Relaxed point defects in CsNaSiAs2 (Fddd)

Each is one defect in a periodic cell, named by the atoms that it adds and removes. Nearby atoms may have rearranged, and its site needn't be the most stable one. Unless it was free, the lattice is the bulk crystal's, which may come from another functional.

One As vacancy (As31Cs16Na16Si16, charge +3), relaxed in r2SCAN:
79
Lattice="9.0236 9.0082 0 4.5118 -13.5123 0 0 -4.5041 -14.7815" pbc="T T T"
Si 5.641 -7.898 -14.779
Na 12.369 -5.756 -14.759
Si 7.891 -5.636 -14.777
Na 10.16 1.098 -14.775
Si 10.177 -12.299 -14.678
Si 3.411 -10.174 -14.732
Si 12.306 -10.164 -14.673
Na 7.919 -10.068 -14.74
Na 10.071 -7.908 -14.739
Si 10.167 -3.419 -14.711
Na 7.914 -1.141 -14.748
As 5.895 -5.907 -13.463
As 5.391 -9.878 -13.428
As 9.86 -5.39 -13.406
As 10.455 -1.431 -13.412
As 5.28 -0.813 -13.36
As 10.424 -10.426 -13.263
As 0.792 -5.282 -13.348
Cs 3.383 -7.909 -11.082
Cs 7.873 -7.777 -11.029
Cs 7.875 -3.443 -11.035
Cs 3.361 -12.208 -10.904
Cs 3.521 -3.374 -10.901
Cs 8.077 1.121 -10.878
Cs 7.841 -12.252 -10.847
Cs 12.13 -8.005 -10.759
As 5.334 -14.923 -8.831
As 5.332 -5.927 -8.752
As 1.42 -5.353 -8.782
As 10.426 -5.329 -8.758
As 5.955 -9.811 -8.703
As 9.839 -1.407 -8.748
As 5.929 -0.817 -8.746
As 9.871 -10.393 -8.643
Si 1.127 -3.372 -7.464
Na 5.639 -12.386 -7.433
Na 3.368 -10.095 -7.425
Si 5.642 -7.856 -7.371
Na 10.136 -7.843 -7.352
Si 3.371 -5.63 -7.414
Na 7.88 -5.623 -7.419
Si 12.406 -5.611 -7.45
Na 5.636 -3.38 -7.392
Si 10.142 -3.37 -7.415
Na 3.374 -1.121 -7.434
Si 7.886 -1.125 -7.398
Si 5.635 1.122 -7.362
Na 10.157 1.126 -7.358
Na 7.938 3.371 -7.352
Si 7.892 -10.116 -7.332
As 3.059 -3.67 -6.089
As 12.12 -3.653 -6.098
As 8.19 -3.087 -6.064
As 8.215 5.951 -6.102
As 7.591 -8.147 -5.999
As 3.678 -7.554 -6.03
As 7.6 0.817 -6.035
As 3.66 1.4 -6.021
Cs 5.386 -10.141 -4.003
Cs 1.275 -1.144 -3.956
Cs 5.859 3.422 -3.993
Cs 10.076 -5.651 -3.932
Cs 5.733 -5.552 -3.773
Cs 5.612 -1.251 -3.841
Cs 10.116 -1.103 -3.735
Cs 10.273 3.278 -3.648
As 8.348 -8.081 -1.481
As 12.59 -3.814 -1.456
As 7.588 -3.078 -1.356
As 3.674 -3.716 -1.32
As 8.215 0.84 -1.303
As 2.791 1.703 -1.307
As 7.562 5.961 -1.293
As 3.169 -7.708 -1.202
Si 3.768 3.539 -0.263
Si 0.949 0.754 -0.232
Na 5.759 -7.845 -0.094
Na 5.638 1.095 -0.063
Na 3.395 -1.139 -0.046

One As vacancy (As31Cs16Na16Si16, charge +1), relaxed in r2SCAN:
79
Lattice="9.0236 9.0082 0 4.5118 -13.5123 0 0 -4.5041 -14.7815" pbc="T T T"
Si 10.05 -12.407 -14.77
Si 12.416 -10.032 -14.771
Si 5.648 -7.906 -14.755
Si 7.906 -5.643 -14.759
Na 5.744 -12.437 -14.696
Si 3.406 -10.17 -14.707
Si 10.17 -3.41 -14.695
Na 7.835 -1.11 -14.72
Na 10.123 1.185 -14.733
Na 12.445 -5.746 -14.631
As 0.872 -5.048 -13.465
As 5.066 -0.894 -13.477
As 10.455 -10.449 -13.393
As 5.378 -9.872 -13.39
As 5.929 -5.933 -13.43
As 9.856 -5.373 -13.375
As 10.429 -1.404 -13.413
Cs 3.371 -7.814 -11.131
Cs 7.934 -7.837 -11.071
Cs 7.779 -3.423 -11.058
Cs 3.31 -3.297 -11.138
Cs 7.912 -12.241 -10.96
Cs 8.056 1.138 -10.982
Cs 3.333 -12.175 -10.897
Cs 12.143 -8.047 -10.861
As 5.322 -14.931 -8.843
As 5.328 -5.915 -8.758
As 1.428 -5.344 -8.779
As 10.419 -5.341 -8.76
As 9.841 -1.408 -8.756
As 5.941 -0.812 -8.76
As 9.889 -10.38 -8.678
As 5.946 -9.816 -8.738
Si 12.403 -5.615 -7.451
Si 1.13 -3.367 -7.456
Na 5.64 -12.39 -7.424
Na 3.38 -10.101 -7.383
Si 7.895 -10.117 -7.374
Si 5.639 -7.861 -7.391
Si 3.377 -5.623 -7.407
Na 7.875 -5.624 -7.401
Na 5.627 -3.371 -7.39
Si 10.143 -3.375 -7.418
Na 3.372 -1.129 -7.446
Si 7.89 -1.119 -7.399
Si 5.644 1.134 -7.389
Na 10.158 1.129 -7.362
Na 10.148 -7.854 -7.316
Na 7.935 3.386 -7.322
As 3.053 -3.672 -6.067
As 12.109 -3.668 -6.093
As 8.2 -3.075 -6.057
As 3.672 1.41 -6.067
As 8.234 5.971 -6.079
As 7.578 -8.168 -6.022
As 3.692 -7.553 -6.026
As 7.592 0.819 -6.034
Cs 5.521 -10.13 -3.775
Cs 10.085 -5.648 -3.803
Cs 1.234 -1.164 -3.762
Cs 5.58 -1.194 -3.761
Cs 5.751 3.345 -3.762
Cs 5.736 -5.638 -3.66
Cs 10.2 -1.141 -3.672
Cs 10.225 3.322 -3.568
As 3.229 1.27 -1.667
As 8.141 -8.236 -1.455
As 12.754 -3.617 -1.451
As 3.671 -3.719 -1.29
As 7.589 -3.082 -1.345
As 8.233 0.834 -1.293
As 7.541 5.982 -1.307
As 3.181 -7.703 -1.166
Si 5.827 -12.259 -0.267
Si 7.775 -10.328 -0.272
Na 7.904 -5.638 -0.015
Na 10.147 -3.384 -0.029
Na 3.398 -1.142 -0.023
Na 5.651 1.096 -0.041

One As vacancy (As31Cs16Na16Si16, charge -1), loosely relaxed in r2SCAN:
79
Lattice="9.0236 9.0082 0 4.5118 -13.5123 0 0 -4.5041 -14.7815" pbc="T T T"
Si 3.433 -10.198 -14.753
Si 10.188 -3.448 -14.743
Si 5.391 -16.797 -14.553
Na 5.75 -12.468 -14.634
Na 12.441 -5.757 -14.59
Si 7.804 -14.413 -14.548
As 10.442 -10.44 -13.476
As 5.891 -5.906 -13.488
As 5.37 -9.834 -13.403
As 0.766 -5.48 -13.42
As 9.803 -5.37 -13.383
As 10.497 -1.485 -13.415
As 5.491 -0.802 -13.417
Cs 2.988 -3.052 -11.573
Cs 7.991 -12.26 -11.204
Cs 3.298 -7.694 -11.219
Cs 7.979 1.049 -11.239
Cs 12.222 -8.044 -11.122
Cs 7.9 -7.825 -11.089
Cs 7.687 -3.337 -11.135
Cs 3.414 -12.235 -10.912
As 5.31 -14.921 -8.847
As 5.357 -5.947 -8.757
As 10.416 -5.358 -8.752
As 1.494 -5.286 -8.833
As 9.848 -1.422 -8.765
As 9.85 -10.397 -8.695
As 5.949 -9.842 -8.718
As 5.969 -0.777 -8.749
Si 1.161 -3.352 -7.469
Na 5.635 -3.361 -7.472
Na 3.378 -1.105 -7.5
Na 10.175 1.162 -7.451
Na 5.649 -12.399 -7.376
Na 3.379 -10.115 -7.364
Si 5.642 -7.883 -7.375
Si 3.406 -5.605 -7.423
Na 7.88 -5.647 -7.35
Si 12.401 -5.63 -7.443
Si 10.14 -3.387 -7.416
Si 7.912 -1.1 -7.398
Si 5.662 1.149 -7.373
Na 7.944 3.402 -7.443
Si 7.89 -10.135 -7.35
Na 10.155 -7.876 -7.295
As 12.099 -3.689 -6.079
As 3.089 -3.645 -6.082
As 8.196 -3.068 -6.058
As 8.267 5.959 -6.076
As 7.569 -8.198 -5.986
As 3.685 -7.547 -6.035
As 7.637 0.86 -6.045
As 3.696 1.404 -6.022
Cs 5.581 -1.194 -3.803
Cs 10.274 -1.209 -3.654
Cs 10.193 3.322 -3.65
Cs 5.594 -10.181 -3.571
Cs 5.799 -5.727 -3.622
Cs 10.153 -5.637 -3.623
Cs 1.212 -1.143 -3.57
Cs 5.706 3.325 -3.582
As 8.277 -8.12 -1.423
As 12.616 -3.756 -1.424
As 3.692 -3.744 -1.358
As 7.565 -3.068 -1.388
As 8.253 0.799 -1.367
As 7.654 5.862 -1.387
As 3.192 -7.72 -1.238
As 2.917 1.577 -1.036
Na 10.123 -3.397 -0.05
Na 3.295 -1.084 -0.056
Na 5.602 1.193 -0.078
Na 7.909 -5.629 -0.048
Si 5.632 -3.386 -0.013
Si 7.878 -1.134 -0.018
Na 7.959 3.34 -0.012
Si 5.678 5.606 -0.041
Na 10.173 5.559 -0.012
Si 7.895 7.838 -0.049

One As vacancy (As31Cs16Na16Si16, charge +2, atomic moments summing to 0.4 μB), relaxed in r2SCAN:
79
Lattice="9.0236 9.0082 0 4.5118 -13.5123 0 0 -4.5041 -14.7815" pbc="T T T"
Na 7.904 -1.15 -14.764
Si 5.433 -16.944 -14.719
Si 10.169 -12.298 -14.701
Si 3.399 -10.197 -14.749
Na 7.918 -10.077 -14.74
Na 12.366 -5.76 -14.699
Si 10.158 -3.44 -14.72
Na 10.144 1.097 -14.75
Si 7.851 3.36 -14.687
As 5.88 -5.932 -13.471
As 5.378 -9.902 -13.444
As 9.825 -5.394 -13.396
As 10.449 -1.455 -13.422
As 5.264 -0.827 -13.422
As 10.428 -10.426 -13.296
As 0.789 -5.329 -13.33
Cs 3.372 -7.875 -11.126
Cs 7.898 -7.788 -11.053
Cs 3.366 -3.383 -11.067
Cs 7.835 -3.416 -11.047
Cs 3.367 -12.204 -10.903
Cs 7.893 -12.243 -10.895
Cs 12.151 -7.994 -10.858
Cs 8.092 1.161 -10.924
As 5.332 -14.932 -8.827
As 5.324 -5.926 -8.761
As 1.428 -5.346 -8.76
As 10.429 -5.327 -8.759
As 9.844 -1.4 -8.758
As 5.939 -0.802 -8.767
As 9.878 -10.381 -8.653
As 5.96 -9.808 -8.721
Na 5.642 -12.386 -7.435
Na 3.379 -10.088 -7.418
Si 5.643 -7.856 -7.379
Si 3.379 -5.623 -7.401
Na 7.879 -5.622 -7.416
Si 12.408 -5.609 -7.445
Si 1.136 -3.368 -7.443
Na 5.636 -3.372 -7.43
Si 10.146 -3.364 -7.419
Na 3.378 -1.126 -7.444
Si 7.89 -1.117 -7.409
Si 5.639 1.131 -7.377
Na 10.159 1.129 -7.353
Si 7.894 -10.111 -7.346
Na 10.14 -7.838 -7.346
Na 7.935 3.384 -7.346
As 3.073 -3.661 -6.069
As 12.12 -3.649 -6.1
As 8.192 -3.077 -6.07
As 8.226 5.967 -6.078
As 7.586 -8.152 -6.002
As 3.69 -7.555 -6.023
As 7.596 0.818 -6.037
As 3.666 1.405 -6.039
Cs 5.844 3.413 -3.959
Cs 5.434 -10.169 -3.917
Cs 10.116 -5.615 -3.858
Cs 5.602 -1.229 -3.817
Cs 1.263 -1.123 -3.837
Cs 5.739 -5.578 -3.741
Cs 10.164 -1.136 -3.708
Cs 10.255 3.294 -3.635
As 8.322 -8.076 -1.493
As 12.652 -3.794 -1.395
As 7.573 -3.094 -1.368
As 3.655 -3.726 -1.322
As 8.212 0.816 -1.319
As 2.863 1.59 -1.286
As 7.565 5.943 -1.293
As 3.163 -7.727 -1.218
Si 3.787 3.481 -0.364
Na 5.624 1.056 -0.086
Na 5.754 -7.933 -0.044
Si 5.624 -3.41 -0.009
Na 10.104 -3.404 -0.015
Si 7.878 -1.152 0
Na 3.321 -1.12 -0.036

One Si vacancy (As32Cs16Na16Si15, charge -4), relaxed in r2SCAN:
79
Lattice="9.0236 9.0082 0 4.5118 -13.5123 0 0 -4.5041 -14.7815" pbc="T T T"
Si 10.15 -12.383 -14.771
Si 7.978 3.461 -14.779
Na 5.692 -12.315 -14.69
Na 10.097 1.057 -14.681
As 10.398 -10.405 -13.45
As 5.904 -5.841 -13.455
As 9.886 -5.419 -13.458
As 5.39 -0.85 -13.452
As 5.296 -9.717 -13.418
As 10.493 -1.546 -13.415
As 6.071 -14.591 -13.197
As 0.698 -5.673 -13.196
Cs 12.461 -7.821 -11.425
Cs 3.326 -3.434 -11.417
Cs 3.661 -12.53 -11.246
Cs 8.011 -12.297 -11.23
Cs 7.981 -7.918 -11.207
Cs 3.105 -7.737 -11.249
Cs 7.822 -3.33 -11.212
Cs 7.774 1.044 -11.234
As 5.966 -9.832 -8.764
As 5.314 -5.94 -8.762
As 10.469 -5.333 -8.778
As 9.82 -1.421 -8.757
As 5.327 -14.962 -8.747
As 9.871 -10.407 -8.703
As 1.453 -5.316 -8.735
As 5.925 -0.85 -8.698
Na 5.641 -12.389 -7.384
Na 3.384 -10.134 -7.435
Si 7.9 -10.13 -7.383
Si 5.639 -7.887 -7.405
Na 10.167 -7.868 -7.35
Si 3.383 -5.63 -7.371
Na 7.892 -5.632 -7.426
Si 12.411 -5.632 -7.394
Si 1.133 -3.379 -7.369
Si 10.151 -3.382 -7.42
Na 3.365 -1.145 -7.387
Si 7.888 -1.128 -7.369
Si 5.641 1.129 -7.379
Na 10.155 1.123 -7.371
Na 7.917 3.396 -7.4
Na 5.623 -3.395 -7.342
As 12.09 -3.677 -6.06
As 7.573 -8.179 -6.033
As 3.705 -7.589 -6.028
As 3.066 -3.696 -5.986
As 8.214 -3.09 -6.039
As 7.593 0.832 -6.024
As 3.684 1.427 -6.045
As 8.22 5.951 -6.004
Cs 5.706 -5.668 -3.556
Cs 10.101 -5.749 -3.6
Cs 5.685 3.501 -3.616
Cs 10.344 -1.39 -3.514
Cs 5.438 -0.87 -3.516
Cs 10.051 3.406 -3.546
Cs 5.628 -10.167 -3.417
Cs 1.139 -1.093 -3.392
As 12.347 -3.822 -1.592
As 3.449 1.571 -1.591
As 7.472 -3.039 -1.391
As 8.313 0.792 -1.39
As 8.18 -8.12 -1.318
As 3.172 -7.628 -1.348
As 3.59 -3.628 -1.339
As 7.612 5.876 -1.315
Na 10.074 -3.43 -0.103
Na 5.716 1.181 -0.102
Na 3.797 -10.536 -0.026
Si 7.813 -10.212 -0.001
Si 3.382 -5.63 -0.019
Na 7.865 -5.585 -0.001
Si 5.541 -3.279 -0.007
Si 7.895 -1.125 -0.013
Na 2.977 -0.725 -0.014
Si 10.246 1.028 -0.009
Na 7.925 3.339 -0.002

One Si vacancy (As32Cs16Na16Si15, charge -3, atomic moments summing to 0.4 μB), relaxed in r2SCAN:
79
Lattice="9.0236 9.0082 0 4.5118 -13.5123 0 0 -4.5041 -14.7815" pbc="T T T"
Na 7.861 -10.09 -14.779
Na 7.932 -1.163 -14.778
Si 5.637 1.127 -14.771
Na 5.686 -12.344 -14.681
Na 10.108 1.089 -14.675
As 10.396 -10.412 -13.45
As 5.895 -5.842 -13.465
As 9.894 -5.42 -13.471
As 5.302 -9.735 -13.415
As 10.491 -1.525 -13.415
As 5.394 -0.847 -13.45
As 6.093 -14.694 -13.233
As 0.676 -5.569 -13.229
Cs 12.4 -7.811 -11.332
Cs 3.385 -3.44 -11.32
Cs 3.632 -12.498 -11.22
Cs 7.979 -12.299 -11.21
Cs 7.958 -7.905 -11.202
Cs 3.14 -7.764 -11.22
Cs 7.843 -3.347 -11.202
Cs 7.807 1.04 -11.209
As 5.963 -9.83 -8.762
As 5.314 -5.939 -8.765
As 10.473 -5.324 -8.781
As 9.824 -1.419 -8.76
As 5.331 -14.958 -8.745
As 9.865 -10.418 -8.714
As 1.445 -5.325 -8.732
As 5.929 -0.848 -8.706
Na 5.641 -12.388 -7.384
Na 3.382 -10.131 -7.432
Si 7.9 -10.131 -7.385
Si 5.641 -7.884 -7.404
Na 10.162 -7.868 -7.379
Si 3.383 -5.634 -7.372
Na 7.894 -5.628 -7.432
Si 12.411 -5.63 -7.395
Si 1.128 -3.382 -7.372
Si 10.151 -3.377 -7.419
Na 3.37 -1.141 -7.384
Si 7.89 -1.13 -7.372
Si 5.639 1.124 -7.379
Na 10.153 1.12 -7.362
Na 7.905 3.382 -7.392
Na 5.627 -3.394 -7.346
As 12.091 -3.676 -6.057
As 7.581 -8.175 -6.039
As 3.706 -7.589 -6.023
As 3.064 -3.698 -5.993
As 8.215 -3.089 -6.037
As 7.587 0.822 -6.018
As 3.685 1.43 -6.038
As 8.21 5.945 -6.013
Cs 10.086 -5.733 -3.62
Cs 5.698 -5.646 -3.572
Cs 10.062 3.384 -3.564
Cs 5.7 3.487 -3.631
Cs 5.6 -10.144 -3.502
Cs 10.318 -1.35 -3.537
Cs 1.173 -1.118 -3.476
Cs 5.46 -0.91 -3.537
As 12.433 -3.83 -1.565
As 3.362 1.584 -1.57
As 7.489 -3.047 -1.382
As 8.297 0.797 -1.378
As 8.18 -8.119 -1.32
As 3.171 -7.63 -1.332
As 3.593 -3.621 -1.327
As 7.611 5.872 -1.313
Na 10.1 -3.429 -0.114
Na 5.692 1.178 -0.112
Na 3.749 -10.491 -0.017
Si 3.384 -5.628 -0.013
Si 12.453 -5.573 -0.004
Si 5.551 -3.29 -0.003
Si 7.894 -1.127 -0.012
Na 3.019 -0.755 -0.011
Si 10.236 1.04 -0.004
Si 3.341 3.325 -0.009

One interstitial As atom (As33Cs16Na16Si16, charge +1), loosely relaxed in r2SCAN:
81
Lattice="9.0236 9.0082 0 4.5118 -13.5123 0 0 -4.5041 -14.7815" pbc="T T T"
Si 8.047 3.336 -14.778
Na 12.366 -5.669 -14.722
Na 7.926 -10.31 -14.291
Na 10.174 -8.063 -14.344
As 5.844 -5.962 -13.572
As 10.39 -1.464 -13.525
As 5.266 -0.991 -13.466
As 5.924 -14.998 -13.428
As 5.213 -9.92 -13.442
As 0.928 -5.373 -13.436
As 9.8 -5.335 -13.431
As 10.761 -10.881 -13.303
As 9.482 -9.858 -11.606
Cs 7.825 -3.136 -11.273
Cs 3.366 -7.818 -11.184
Cs 3.385 -12.298 -11.104
Cs 12.513 -7.726 -11.056
Cs 3.479 -3.492 -11.124
Cs 7.629 -12.782 -10.891
Cs 7.706 -7.107 -10.796
Cs 8.222 1.205 -10.788
As 9.902 -10.353 -9.035
As 5.836 -9.736 -8.954
As 5.909 -0.924 -8.891
As 9.857 -1.382 -8.763
As 5.254 -5.779 -8.731
As 1.388 -5.278 -8.676
As 10.456 -5.231 -8.702
As 5.325 -14.865 -8.618
Si 7.817 -10.028 -7.698
Si 5.623 1.078 -7.66
Si 5.585 -7.811 -7.507
Na 10.155 -7.814 -7.505
Si 7.864 -1.11 -7.475
Na 5.597 -12.268 -7.415
Na 3.364 -10.067 -7.416
Na 7.865 -5.505 -7.36
Si 10.159 -3.295 -7.358
Na 7.85 3.444 -7.404
Si 3.337 -5.554 -7.335
Si 12.375 -5.565 -7.319
Si 1.078 -3.332 -7.313
Na 5.595 -3.324 -7.276
Na 3.379 -1.101 -7.332
Na 10.141 1.153 -7.288
As 3.757 1.614 -6.317
As 7.582 -8.173 -6.249
As 7.454 0.857 -6.196
As 3.719 -7.536 -6.043
As 3.027 -3.631 -5.952
As 12.101 -3.59 -5.986
As 8.204 -2.96 -6.01
As 8.111 5.953 -5.999
Cs 5.531 -10.066 -3.786
Cs 10.032 -5.611 -3.686
Cs 1.15 -1.1 -3.745
Cs 10.084 3.35 -3.671
Cs 5.684 3.353 -3.72
Cs 5.765 -5.713 -3.584
Cs 5.788 -1.277 -3.572
Cs 10.316 -1.326 -3.463
As 2.986 1.422 -1.476
As 3.05 -7.675 -1.405
As 3.681 -3.748 -1.431
As 8.156 0.72 -1.41
As 7.515 5.938 -1.367
As 8.146 -8.199 -1.334
As 12.641 -3.719 -1.279
As 7.718 -3.332 -1.172
Na 3.356 -1.172 -0.184
Si 3.333 -5.696 -0.079
Na 5.571 1.054 -0.15
Si 10.104 1.065 -0.058
Na 7.856 3.309 -0.058
Na 10.145 5.574 -0.058
Si 7.83 -10.207 -0.05
Na 5.581 -7.937 -0.004
Si 5.615 -3.501 -0.013
Si 7.882 -1.234 -0.016
Si 1.121 1.097 -0.015
Si 5.586 5.397 -0.035

One interstitial As atom (As33Cs16Na16Si16, charge +3), loosely relaxed in r2SCAN:
81
Lattice="9.0236 9.0082 0 4.5118 -13.5123 0 0 -4.5041 -14.7815" pbc="T T T"
Na 7.867 -10.137 -14.777
Si 7.886 -5.575 -14.778
Si 5.634 -16.857 -14.662
Si 7.794 -14.544 -14.666
Na 10.154 -7.827 -14.691
Na 5.617 -3.301 -14.666
Na 7.874 -1.026 -14.677
Si 8.022 3.378 -14.675
As 5.338 -9.848 -13.524
As 10.462 -1.328 -13.517
As 5.932 -5.909 -13.448
As 9.836 -5.252 -13.444
As 5.85 -14.883 -13.338
As 10.387 -10.438 -13.343
As 0.923 -5.337 -13.338
As 5.299 -0.62 -13.249
As 5.633 1.48 -11.501
Cs 3.645 -7.825 -11.163
Cs 3.087 -12.375 -11.121
Cs 7.954 -7.897 -11.129
Cs 12.352 -7.828 -11.104
Cs 3.432 -3.397 -11.073
Cs 6.844 -12.439 -10.964
Cs 7.771 -3.468 -11.027
Cs 8.94 1.017 -10.966
As 9.789 -10.567 -9.065
As 6.019 -0.851 -8.979
As 5.815 -9.854 -8.787
As 5.274 -14.987 -8.685
As 5.389 -5.913 -8.7
As 1.495 -5.37 -8.707
As 10.416 -5.389 -8.681
As 9.928 -1.489 -8.725
Si 7.818 -10.199 -7.576
Na 3.398 -1.173 -7.57
Si 5.648 1.052 -7.612
Na 7.888 3.311 -7.628
Na 10.126 -8.001 -7.544
Si 7.922 -1.151 -7.498
Si 5.639 -7.901 -7.413
Si 3.436 -5.626 -7.357
Si 1.125 -3.431 -7.37
Na 5.665 -3.352 -7.433
Si 10.151 -3.423 -7.351
Na 5.563 -12.432 -7.341
Na 3.365 -10.175 -7.284
Na 7.904 -5.658 -7.307
Si 12.354 -5.71 -7.339
Na 10.209 1.089 -7.295
As 3.733 1.389 -6.253
As 7.537 0.816 -6.205
As 7.627 -8.31 -6.146
As 3.116 -3.638 -6.058
As 8.176 -3.041 -6.058
As 8.123 5.775 -6.089
As 3.744 -7.585 -6.008
As 12.069 -3.754 -5.972
Cs 9.984 -5.706 -3.773
Cs 1.129 -1.131 -3.795
Cs 5.72 3.313 -3.77
Cs 10.061 3.367 -3.752
Cs 5.527 -10.106 -3.686
Cs 5.708 -5.564 -3.709
Cs 5.598 -1.147 -3.704
Cs 10.156 -1.172 -3.567
As 8.201 -8.197 -1.358
As 3.045 -7.554 -1.419
As 3.719 -3.626 -1.419
As 7.65 -3.061 -1.318
As 8.117 0.924 -1.31
As 7.547 6.021 -1.312
As 12.714 -3.703 -1.232
As 3.066 1.537 -1.231
Na 5.573 -7.869 -0.086
Si 3.384 -5.589 -0.093
Na 1.178 -3.325 -0.123
Na 3.41 -1.09 -0.054
Si 10.112 -7.837 -0.047
Si 5.652 -3.356 -0.029
Na 12.377 -1.067 -0.003
Si 10.128 1.202 -0.028

One interstitial As atom (As33Cs16Na16Si16, charge -1), loosely relaxed in r2SCAN:
81
Lattice="9.0236 9.0082 0 4.5118 -13.5123 0 0 -4.5041 -14.7815" pbc="T T T"
Na 3.52 -14.588 -14.683
Si 7.854 -14.397 -14.693
Na 7.917 -10.18 -14.712
Na 10.219 -7.889 -14.722
Si 0.931 -3.554 -14.578
As 5.283 -9.808 -13.568
As 5.87 -5.889 -13.521
As 9.794 -5.314 -13.528
As 10.435 -1.453 -13.497
As 10.459 -10.493 -13.427
As 0.741 -5.62 -13.408
As 5.421 -0.835 -13.44
As 6.078 -13.727 -13.35
As 5.232 -15.83 -12.647
Cs 3.28 -7.804 -11.27
Cs 8.017 0.903 -11.271
Cs 3.478 -12.572 -11.203
Cs 7.893 -7.863 -11.177
Cs 7.794 -3.383 -11.244
Cs 3.573 -3.268 -10.953
Cs 8.157 -12.31 -10.912
Cs 12.142 -8.366 -10.631
As 5.32 -5.996 -8.753
As 9.784 -1.514 -8.774
As 5.323 -14.969 -8.712
As 5.998 -9.869 -8.708
As 1.43 -5.364 -8.714
As 10.459 -5.392 -8.71
As 5.945 -0.801 -8.697
As 9.889 -10.391 -8.502
Na 3.361 -10.193 -7.51
Na 10.126 1.053 -7.46
Na 5.633 -12.42 -7.372
Si 5.626 -7.931 -7.373
Si 3.375 -5.687 -7.387
Na 7.881 -5.678 -7.43
Si 1.137 -3.393 -7.366
Na 5.646 -3.406 -7.449
Si 10.13 -3.435 -7.384
Si 7.887 -1.167 -7.362
Na 3.378 -1.137 -7.366
Si 7.884 -10.15 -7.262
Si 12.416 -5.651 -7.346
Si 5.646 1.107 -7.274
Na 7.946 3.346 -7.252
Na 10.145 -7.858 -7.181
As 3.64 -7.665 -6.066
As 3.115 -3.709 -6.055
As 12.082 -3.682 -6.02
As 8.173 -3.133 -6.026
As 7.623 0.771 -5.972
As 8.241 5.932 -5.965
As 7.536 -8.183 -5.946
As 3.662 1.372 -5.936
Cs 5.67 -5.525 -3.899
Cs 10 3.372 -3.804
Cs 5.48 -10.245 -3.739
Cs 5.616 -1.167 -3.66
Cs 5.731 3.369 -3.698
Cs 10.052 -5.55 -3.569
Cs 10.212 -1.167 -3.646
Cs 1.264 -1.148 -3.649
As 8.311 -8.152 -1.473
As 2.943 -7.537 -1.523
As 3.652 -3.648 -1.491
As 7.572 5.867 -1.451
As 12.685 -3.788 -1.39
As 8.113 0.828 -1.445
As 7.606 -3.12 -1.345
As 2.828 1.606 -1.092
Na 5.616 -7.557 -0.651
Na 10.119 5.548 -0.169
Si 3.323 -5.611 -0.128
Si 5.581 -3.354 -0.086
Si 7.844 -1.113 -0.074
Si 10.084 1.127 -0.1
Na 5.517 1.179 -0.082
Na 7.879 3.343 -0.079
Na 3.281 -1.096 -0.027
Si 5.675 5.598 -0.03
Si 7.869 7.771 -0.049

One interstitial As atom (As33Cs16Na16Si16, charge -3), loosely relaxed in r2SCAN:
81
Lattice="9.0236 9.0082 0 4.5118 -13.5123 0 0 -4.5041 -14.7815" pbc="T T T"
Si 1.128 -3.374 -14.74
Na 10.104 -7.797 -14.627
Na 3.474 -5.711 -14.632
Si 7.896 -5.622 -14.616
Na 12.327 -5.548 -14.638
Na 5.687 -3.458 -14.579
As 5.278 -9.858 -13.702
As 10.494 -1.378 -13.699
As 10.443 -10.455 -13.478
As 5.352 -0.779 -13.486
As 5.986 -14.938 -13.392
As 0.794 -5.333 -13.406
As 9.731 -5.263 -13.064
As 6.121 -5.961 -12.982
Cs 7.809 -8.911 -11.458
Cs 7.956 -2.38 -11.48
Cs 3.389 -12.257 -11.267
Cs 3.366 -7.955 -11.287
Cs 12.216 -7.697 -11.088
As 7.939 -5.65 -11.088
Cs 3.566 -3.531 -11.019
Cs 7.82 -12.754 -10.872
Cs 7.966 1.473 -10.894
As 5.123 -6.005 -8.824
As 10.689 -5.26 -8.806
As 5.427 -14.933 -8.659
As 9.843 -10.453 -8.708
As 1.333 -5.359 -8.677
As 9.907 -1.386 -8.676
As 5.946 -0.833 -8.711
As 5.875 -9.903 -8.648
Na 7.903 -5.626 -8.182
Na 10.162 -7.787 -7.523
Na 5.628 -3.498 -7.478
Si 7.876 -10.098 -7.364
Si 5.576 -7.859 -7.409
Si 10.219 -3.406 -7.401
Si 7.915 -1.184 -7.371
Si 3.308 -5.695 -7.333
Si 12.487 -5.586 -7.308
Si 1.129 -3.394 -7.336
Si 5.64 1.113 -7.343
Na 10.153 1.107 -7.273
Na 7.853 3.38 -7.274
Na 5.641 -12.398 -7.249
Na 3.375 -10.139 -7.249
Na 3.436 -1.149 -7.245
As 7.622 -8.053 -6.164
As 8.179 -3.211 -6.152
As 3.082 -3.703 -6.009
As 7.573 0.756 -5.985
As 3.707 1.471 -5.974
As 8.195 5.928 -5.992
As 3.69 -7.603 -5.924
As 12.102 -3.669 -5.905
Cs 9.923 -5.699 -3.852
Cs 5.635 -10.057 -3.685
Cs 5.71 -5.512 -3.717
Cs 10.188 3.272 -3.692
Cs 1.144 -1.179 -3.606
Cs 10.144 -1.242 -3.554
Cs 5.835 3.301 -3.638
Cs 5.534 -1.068 -3.465
As 3.531 -3.639 -1.596
As 3.205 -7.65 -1.548
As 7.559 6.012 -1.461
As 8.208 -8.234 -1.449
As 7.661 -3.035 -1.351
As 8.112 0.802 -1.36
As 12.681 -3.587 -1.287
As 3.119 1.357 -1.284
Si 3.377 -5.626 -0.307
Na 7.876 -5.627 -0.174
Na 7.91 3.401 -0.181
Na 5.652 -7.922 -0.097
Si 10.147 -7.865 -0.08
Na 1.101 -3.331 -0.123
Si 5.572 -3.24 -0.108
Si 10.19 1.024 -0.117
Si 12.391 -5.595 -0.028
Si 3.401 3.364 -0.022
